Relaxed structures from a DFT study of these cases:
- bulk polar (Pca21) Hf0.5Zr0.5O2; ordered alloy, stress-free
- bulk bcc Mo; stress-free
- a shorted capacitor of polar (Pca21) Hf0.5Zr0.5O2 (001) between Mo(110) electrodes; 8 cation planes thick, ordered alloy, bcc Mo strained to fit the film, abrupt single-domain model

They can include metastable forms, forms that only their symmetry keeps from distorting, and reference structures, such as a clean host or a free molecule. Many lattices were held, and may come from another functional. Learned potentials proposed many of the starting structures, and made any amorphous part.

A periodic stack of film and electrode (24 Hf, 55 Mo, 99 O and 24 Zr atoms), relaxed in r2SCAN+rVV10 with its third lattice vector free:
202
Lattice="5.2453 0 0 0.0046 15.1053 0 -2.0306 -3.518 31.8177" pbc="T T T"
Hf 5.135 4.995 0.041
O 0.812 1.579 0.571
O 3.421 5.979 0.629
O 3.416 11.022 0.652
O 0.786 11.618 0.729
O 3.491 0.965 0.775
O 0.847 6.585 0.814
O 1.45 3.95 1.075
O 4.039 8.577 1.14
O 4.083 3.596 1.189
O 1.399 9.063 1.156
O 4.039 13.612 1.17
O 1.395 14.104 1.173
Hf 0.196 2.562 2.415
Zr 2.784 4.992 2.444
Zr 2.806 10.031 2.442
Zr 2.819 -0.103 2.492
Hf 0.192 7.676 2.478
Hf 0.194 12.678 2.458
O 1.949 1.621 3.133
O 4.586 0.926 3.216
O 4.551 5.979 3.166
O 1.931 6.667 3.215
O 4.575 11.004 3.195
O 1.953 11.714 3.182
O 3.847 3.611 3.689
O 1.199 3.968 3.651
O 3.868 8.646 3.708
O 1.235 9.036 3.719
O 3.891 13.654 3.73
O 1.241 14.051 3.727
Hf -0.141 -0.09 5.008
Zr 2.484 2.607 4.969
Hf -0.152 4.956 4.96
Zr 2.476 7.654 5.009
Hf -0.151 9.991 4.996
Zr 2.48 12.674 5.016
O 3.337 0.894 5.675
O 0.719 1.61 5.699
O 3.346 5.936 5.672
O 0.706 6.65 5.706
O 3.343 10.965 5.699
O 0.71 11.683 5.715
O 4.057 3.585 6.226
O 1.414 3.985 6.211
O 4.051 8.621 6.262
O 1.403 9.024 6.263
O 4.054 13.652 6.264
O 1.41 14.049 6.26
Zr 2.808 -0.069 7.527
Hf 0.19 2.627 7.498
Zr 2.808 4.974 7.507
Hf 0.192 7.657 7.526
Zr 2.813 9.992 7.54
Hf 0.189 12.683 7.531
O 4.578 0.929 8.225
O 1.946 1.645 8.201
O 4.581 5.956 8.211
O 1.954 6.692 8.2
O 1.955 11.715 8.206
O 4.574 10.992 8.252
O 3.878 3.595 8.757
O 1.232 3.995 8.757
O 3.883 8.622 8.805
O 1.237 9.031 8.806
O 3.881 13.664 8.787
O 1.241 14.057 8.784
Hf -0.144 -0.087 10.036
Zr 2.483 2.619 10.034
Hf -0.15 4.965 10.031
Zr 2.457 7.659 10.075
Hf -0.161 9.976 10.074
Zr 2.483 12.664 10.056
O 3.349 0.901 10.737
O 3.313 5.918 10.681
O 0.696 11.694 10.739
O 0.719 1.604 10.756
O 0.691 6.671 10.75
O 3.332 10.955 10.76
O 1.408 -1.059 11.31
O 4.048 3.585 11.287
O 1.403 3.983 11.276
O 4.06 13.657 11.31
O 4.028 8.61 11.354
O 1.384 9.038 11.355
Hf 0.186 2.621 12.541
Zr 2.787 5.009 12.544
Zr 2.814 -0.086 12.557
Hf 0.194 7.678 12.617
Zr 2.823 9.979 12.639
Hf 0.191 12.662 12.565
O 1.956 1.634 13.246
O -0.652 5.93 13.185
O 1.968 6.733 13.222
O 1.963 11.729 13.225
O -0.684 0.948 13.345
O -0.647 10.969 13.296
O 3.877 -1.446 13.831
O 1.237 -1.06 13.848
O 3.885 3.607 13.8
O 1.229 3.988 13.787
O 3.897 8.594 13.919
O 1.249 9.06 13.918
Zr 2.519 2.645 15.022
Hf -0.19 5.002 15.044
Hf -0.161 -0.162 15.094
Zr 2.461 12.633 15.112
Zr 2.402 7.685 15.194
Hf -0.193 9.957 15.184
O 3.261 5.918 15.643
O 0.605 6.726 15.656
O 3.263 10.881 15.701
O 0.872 1.511 15.799
O 0.677 11.69 15.845
O 3.516 1.026 15.956
O 1.373 3.986 16.242
O 3.957 -1.499 16.329
O 1.36 -1.044 16.417
O 4.007 3.633 16.378
O 3.931 8.594 16.515
O 1.25 9.041 16.536
Hf 0.249 2.597 17.402
Zr 2.821 -0.018 17.612
Zr 2.724 5.011 17.59
Hf 0.091 7.586 17.688
Hf 0.183 12.69 17.657
Zr 2.789 9.932 17.758
O 1.945 6.808 18.004
O -0.653 5.743 18.075
O 3.883 11.521 18.256
O 1.437 1.203 18.54
O -0.734 -0.707 18.599
O 4.006 2.062 18.649
O 1.228 11.12 18.574
O 1.254 3.819 18.734
O 1.753 -1.402 18.952
Mo 1.902 7.13 20.141
Mo 0.484 0.132 20.224
Mo -0.643 5.685 20.189
Mo 2.805 1.582 20.323
Mo -1.043 8.446 20.303
Mo 1.309 9.751 20.283
Mo 3.426 -1.245 20.369
Mo -0.093 2.921 20.395
Mo 3.865 11.154 20.401
Mo 1.088 12.368 20.418
Mo 2.306 4.341 20.464
Mo 1.901 -0.538 22.43
Mo 0.914 4.992 22.45
Mo 3.312 6.36 22.433
Mo 0.461 7.688 22.423
Mo -0.445 -1.89 22.488
Mo -0.966 0.83 22.457
Mo 1.379 2.2 22.462
Mo 3.791 3.589 22.458
Mo 2.822 9.059 22.463
Mo -0.011 10.416 22.492
Mo 2.396 11.8 22.481
Mo 0.474 0.147 24.645
Mo 2.86 1.519 24.641
Mo -0.511 5.641 24.632
Mo 1.892 7.005 24.63
Mo -0.968 8.366 24.631
Mo 1.418 9.738 24.631
Mo 0.941 -2.604 24.652
Mo 3.323 -1.239 24.668
Mo -0.018 2.907 24.658
Mo 2.345 4.277 24.655
Mo -1.427 11.128 24.659
Mo -0.496 -1.893 26.85
Mo -0.992 0.799 26.818
Mo 1.39 2.178 26.835
Mo 0.453 7.67 26.797
Mo 2.877 9.049 26.802
Mo 0.001 10.423 26.798
Mo 2.353 11.81 26.838
Mo 1.884 -0.583 26.862
Mo -1.437 3.614 26.865
Mo 0.937 4.963 26.852
Mo 3.303 6.309 26.862
Mo 1.398 9.633 28.845
Mo -1.341 11.165 28.843
Mo 2.893 1.515 28.921
Mo 0.081 2.835 28.868
Mo 1.855 7.092 28.939
Mo 0.409 0.019 29.024
Mo -1.053 8.348 29.045
Mo 0.99 -2.72 29.081
Mo 3.17 -1.401 29.105
Mo 2.338 4.146 29.098
Mo -0.483 5.803 29.06
O -0.691 1.473 30.286
O 2.111 0.203 30.42
O 1.359 5.657 30.429
O -1.385 4.806 30.631
O -1.299 9.938 30.557
O 1.288 10.793 30.596
Zr 0.422 4.127 31.742
Zr 0.407 9.184 31.748
Hf 3.04 11.463 31.721
Zr 0.565 -0.991 31.788
Hf 3.053 6.474 31.762

A periodic stack of film and electrode (24 Hf, 55 Mo, 99 O and 24 Zr atoms), relaxed in r2SCAN+rVV10 with its third lattice vector free:
202
Lattice="5.2453 0 0 0.0046 15.1053 0 -1.5165 -0.1832 31.8875" pbc="T T T"
Zr 2.528 2.587 0.039
Hf 4.963 10.063 0.028
O 3.354 5.991 0.644
O 3.386 0.92 0.68
O 0.75 1.583 0.68
O 0.707 6.638 0.734
O 3.331 11.067 0.664
O 0.712 11.725 0.682
O 1.312 9.085 1.048
O 1.384 4.006 1.066
O 4.044 3.615 1.211
O 3.936 8.603 1.207
O 4.002 13.688 1.211
O 1.373 14.078 1.235
Hf 0.159 2.595 2.444
Zr 2.751 4.996 2.464
Hf 0.117 7.66 2.451
Zr 2.723 10.029 2.454
Hf 0.161 12.701 2.47
Zr 2.786 15.042 2.504
O 1.935 1.679 3.137
O 4.546 0.945 3.21
O 4.497 5.997 3.189
O 1.885 6.693 3.162
O 4.511 11.002 3.153
O 1.886 11.721 3.199
O 3.817 3.626 3.717
O 1.172 4.012 3.67
O 3.799 8.667 3.723
O 1.163 9.043 3.671
O 3.846 13.67 3.744
O 1.202 14.084 3.75
Zr 2.435 2.627 4.995
Hf -0.203 4.964 4.983
Zr 2.425 7.657 4.993
Hf -0.206 10.008 4.979
Zr 2.426 12.703 5.025
Hf -0.19 15.033 5.021
O 3.278 0.903 5.671
O 0.658 1.642 5.686
O 3.286 5.946 5.671
O 0.65 6.671 5.688
O 3.297 10.986 5.686
O 0.657 11.701 5.718
O 4 3.599 6.249
O 1.354 4.008 6.23
O 1.355 9.041 6.23
O 4.003 8.639 6.253
O 3.997 13.668 6.276
O 1.354 14.072 6.278
Hf 0.143 2.64 7.517
Zr 2.76 4.98 7.522
Hf 0.139 7.67 7.512
Zr 2.759 10.012 7.524
Hf 0.142 12.71 7.539
Zr 2.766 15.057 7.545
O 4.547 0.925 8.2
O 1.912 1.684 8.177
O 4.531 5.97 8.208
O 1.908 6.71 8.18
O 4.52 11.015 8.249
O 1.899 11.724 8.229
O 3.836 3.604 8.777
O 1.189 4.02 8.774
O 3.83 8.644 8.787
O 1.189 9.045 8.776
O 3.84 13.674 8.797
O 1.196 14.076 8.8
Hf -0.209 4.971 10.044
Hf -0.192 9.999 10.044
Zr 2.414 2.64 10.055
Zr 2.421 7.652 10.052
Zr 2.439 12.704 10.073
Hf -0.196 15.046 10.056
O 3.254 0.887 10.668
O 0.631 1.67 10.699
O 3.262 5.929 10.693
O 0.627 6.702 10.708
O 3.322 10.994 10.783
O 0.674 11.683 10.797
O 3.976 3.598 11.309
O 1.331 4.029 11.308
O 4.004 8.645 11.323
O 1.357 9.044 11.324
O 4.005 13.664 11.323
O 1.355 14.074 11.313
Zr 2.764 -0.015 12.572
Hf 0.142 2.66 12.569
Zr 2.764 4.971 12.592
Hf 0.145 7.661 12.572
Zr 2.772 9.994 12.584
Hf 0.166 12.714 12.586
O 4.59 0.886 13.148
O 1.94 1.736 13.142
O 4.557 5.936 13.191
O 1.935 6.753 13.16
O 1.927 11.726 13.258
O 4.472 11.085 13.504
O 3.848 3.573 13.841
O 1.196 4.045 13.848
O 3.895 13.685 13.834
O 1.246 14.07 13.823
O 3.856 8.646 13.861
O 1.213 9.063 13.881
Hf -0.215 -0.018 15.05
Zr 2.364 2.671 15.115
Hf -0.256 4.962 15.104
Zr 2.378 7.58 15.103
Hf -0.189 9.921 15.149
Zr 2.543 12.709 15.07
O 3.192 0.866 15.521
O 0.574 1.714 15.584
O 3.158 5.826 15.568
O 0.553 6.725 15.676
O 1.016 11.505 15.787
O 1.334 13.984 16.249
O 3.79 11.242 16.349
O 3.886 3.55 16.402
O 1.178 4.071 16.419
O 3.873 8.626 16.365
O 3.975 13.764 16.433
O 1.29 8.965 16.505
Hf 0.174 12.593 17.356
Zr 2.667 0.06 17.535
Hf 0.074 2.635 17.595
Zr 2.717 4.788 17.696
Hf 0.029 7.672 17.656
Zr 2.741 9.913 17.679
O -0.682 0.809 17.948
O 1.987 1.949 17.853
O 4.049 6.185 18.054
O 1.41 6.32 18.423
O 1.623 11.456 18.404
O 1.136 14.016 18.669
Mo -0.56 0.845 20.05
Mo 1.98 2.277 20.004
Mo 0.651 10.326 20.055
Mo 2.992 11.807 20.144
Mo -0.948 3.561 20.178
Mo 1.374 4.924 20.152
Mo 3.962 6.315 20.167
Mo 1.265 7.67 20.15
Mo 3.65 9.004 20.159
Mo -0.02 13.155 20.28
Mo 2.385 14.553 20.309
Mo 0.999 0.163 22.292
Mo 3.391 1.524 22.284
Mo 0.554 2.864 22.279
Mo 2.915 4.249 22.301
Mo 0.097 5.628 22.312
Mo 2.484 6.98 22.311
Mo -0.35 8.348 22.315
Mo 2.014 9.738 22.288
Mo -0.83 11.071 22.278
Mo 1.516 12.44 22.313
Mo 3.889 13.855 22.314
Mo -0.427 0.827 24.479
Mo 1.98 2.204 24.45
Mo -0.879 3.563 24.479
Mo 1.509 4.917 24.491
Mo 3.909 6.289 24.507
Mo 1.064 7.673 24.498
Mo 3.444 9.027 24.487
Mo 0.579 10.386 24.481
Mo 2.965 11.774 24.471
Mo 0.081 13.152 24.451
Mo 2.432 14.562 24.467
Mo 1.033 0.164 26.64
Mo 1.521 12.465 26.593
Mo 3.861 13.822 26.629
Mo 3.414 1.497 26.658
Mo 0.569 2.917 26.71
Mo 2.93 4.28 26.708
Mo 0.113 5.644 26.719
Mo 2.49 6.988 26.665
Mo -0.365 8.349 26.693
Mo 2.011 9.761 26.701
Mo -0.873 11.088 26.681
Mo -0.456 0.766 28.744
Mo 0.048 13.223 28.683
Mo 2.454 14.49 28.696
Mo 2.041 2.297 28.845
Mo -0.8 3.584 28.758
Mo 1.168 7.755 28.826
Mo 3.443 9.019 28.839
Mo 0.564 10.727 28.825
Mo -1.308 6.265 28.914
Mo 2.803 11.861 28.939
Mo 1.685 5.109 29.039
O 3.076 0.815 30.084
O 0.239 2.178 30.052
O -1.113 10.505 30.122
O -0.516 7.783 30.179
O -0.296 4.956 30.272
O 2.255 3.661 30.562
O 2.043 8.769 30.556
O 2.555 13.308 30.563
O -0.107 14.043 30.605
Hf 3.525 4.827 31.826
Zr 0.921 7.446 31.798
Zr 0.956 12.632 31.791
Hf 3.598 14.789 31.811
